Relaxed crystal structures

CaLa2O4 (I-42d), relaxed in r2SCAN:
{"group": "I-42d", "cell": {"a": 7.465, "c": 7.42}, "sites": [["Ca", "4a", 0, 0, 0], ["La", "8d", 0.3551, 0.25, 0.125], ["O", "16e", 0.0663, 0.3087, 0.9389]]}

La2MgO4 (Cmce), relaxed in r2SCAN:
{"group": "Cmce", "cell": {"a": 5.51, "b": 12.47, "c": 5.6}, "sites": [["Mg", "4a", 0, 0, 0], ["La", "8f", 0, 0.3625, 0.0109], ["O", "8e", 0.25, 0.0139, 0.25], ["O", "8f", 0, 0.1776, 0.9442]]}

La2MgO4 (Cmce), relaxed in PBE0:
{"group": "Cmce", "cell": {"a": 5.501, "b": 12.425, "c": 5.609}, "sites": [["Mg", "4a", 0, 0, 0], ["La", "8f", 0, 0.3626, 0.0121], ["O", "8e", 0.25, 0.0151, 0.25], ["O", "8f", 0, 0.1784, 0.9392]]}

BaLa2O4 (Pnma), relaxed in PBE0:
{"group": "Pnma", "cell": {"a": 10.736, "b": 3.685, "c": 12.645}, "sites": [["Ba", "4c", 0.2511, 0.25, 0.1452], ["La", "4c", 0.4181, 0.25, 0.3879], ["La", "4c", 0.4254, 0.25, 0.8857], ["O", "4c", 0.0102, 0.25, 0.2842], ["O", "4c", 0.1256, 0.25, 0.5176], ["O", "4c", 0.2134, 0.25, 0.8236], ["O", "4c", 0.4301, 0.25, 0.5771]]}

La2BeO4 (P21/c), relaxed in HSEsol:
{"group": "P2_1/n", "cell": {"a": 5.459, "b": 6.779, "c": 9.343, "beta": 92.35}, "sites": [["La", "4e", 0.2559, 0.3595, 0.585], ["La", "4e", 0.2702, 0.9981, 0.3175], ["Be", "4e", 0.2421, 0.7809, 0.5834], ["O", "4e", 0.2756, 0.0166, 0.5766], ["O", "4e", 0.0192, 0.7248, 0.6823], ["O", "4e", 0.5003, 0.6716, 0.6355], ["O", "4e", 0.1823, 0.6741, 0.4231]]}

Ac2BeO4 (P21/c), relaxed in r2SCAN:
{"group": "P2_1/n", "cell": {"a": 5.597, "b": 7.09, "c": 9.691, "beta": 90.85}, "sites": [["Ac", "4e", 0.253, 0.36, 0.59], ["Ac", "4e", 0.2586, 1.0017, 0.3201], ["Be", "4e", 0.2449, 0.7767, 0.5835], ["O", "4e", 0.2615, 0.0073, 0.5837], ["O", "4e", 0.0207, 0.7073, 0.674], ["O", "4e", 0.4976, 0.6791, 0.6378], ["O", "4e", 0.203, 0.6765, 0.4247]]}

La2MgO4 (Pbcm), relaxed in r2SCAN:
{"group": "Pbcm", "cell": {"a": 12.471, "b": 5.709, "c": 5.683}, "sites": [["Mg", "4d", 0.2707, 0.0002, 0.25], ["La", "4d", 0.6145, 0.0131, 0.25], ["La", "4d", 0.1018, 0.5098, 0.25], ["O", "4d", 0.4313, 0.9398, 0.25], ["O", "4c", 0.2659, 0.25, 0], ["O", "4c", 0.7567, 0.25, 0], ["O", "4c", 0.0051, 0.25, 0]]}

La2MgO4 (Pbam), relaxed in r2SCAN:
{"group": "Pbam", "cell": {"a": 6.009, "b": 9.577, "c": 3.547}, "sites": [["Mg", "2a", 0, 0, 0], ["La", "4h", 0.0922, 0.3224, 0.5], ["O", "4h", 0.2458, 0.0502, 0.5], ["O", "4g", 0.3801, 0.3045, 0]]}
